Relaxed surfaces of HfZr (P-6m2)

Miller indices refer to the conventional cell with roughly a = 3.2 Å, c = 5.1 Å. A slab's termination, or an adsorbate's site, needn't be the most stable one. Unless it was free, the lattice is the bulk crystal's, which may come from another functional.

A (0001) slab with H added as an adsorbate (HHf8Zr8), relaxed in r2SCAN with the first 8 atoms held:
17
Lattice="6.4404 0 0 -3.2202 5.5775 0 0 0 22.6561" pbc="T T F"
Hf 0 0 6.407
Hf 3.22 0 6.407
Hf -1.61 2.789 6.407
Hf 1.61 2.789 6.407
Zr 0 1.859 8.802
Zr 3.22 1.859 8.802
Zr -1.61 4.648 8.802
Zr 1.61 4.648 8.802
Hf 6.44 0 11.459
Hf -1.602 2.793 11.483
Hf 1.6 2.794 11.483
Hf -0.001 5.567 11.483
Zr 3.219 1.859 13.842
Zr -0.001 1.816 13.907
Zr -1.648 4.668 13.907
Zr 1.645 4.668 13.907
H 6.44 0 14.994

A (0001) slab with H added as an adsorbate (HHf8Zr8), relaxed in r2SCAN with the first 8 atoms held:
17
Lattice="6.4404 0 0 -3.2202 5.5775 0 0 0 22.6561" pbc="T T F"
Zr 0 1.859 6.409
Zr 3.22 1.859 6.409
Zr -1.61 4.648 6.409
Zr 1.61 4.648 6.409
Hf 0 0 8.802
Hf 3.22 0 8.802
Hf -1.61 2.789 8.802
Hf 1.61 2.789 8.802
Zr 0 1.859 11.454
Zr 3.22 1.87 11.489
Zr -1.62 4.642 11.489
Zr 1.62 4.642 11.489
Hf 3.22 0 13.846
Hf 0 0.051 13.915
Hf -1.566 2.763 13.915
Hf 1.566 2.763 13.915
H 0 1.859 14.975

A (0001) slab with H added as an adsorbate (HHf8Zr8), relaxed in r2SCAN with the first 8 atoms held:
17
Lattice="6.4404 0 0 -3.2202 5.5775 0 0 0 22.6561" pbc="T T F"
Zr 0 1.859 6.409
Zr 3.22 1.859 6.409
Zr -1.61 4.648 6.409
Zr 1.61 4.648 6.409
Hf 0 0 8.802
Hf 3.22 0 8.802
Hf -1.61 2.789 8.802
Hf 1.61 2.789 8.802
Zr 0 1.859 11.471
Zr 3.22 1.865 11.486
Zr -1.615 4.645 11.486
Zr 1.615 4.645 11.486
Hf 3.22 0 13.842
Hf 0 0.004 13.897
Hf -1.607 2.787 13.897
Hf 1.607 2.787 13.897
H 3.22 3.718 14.916
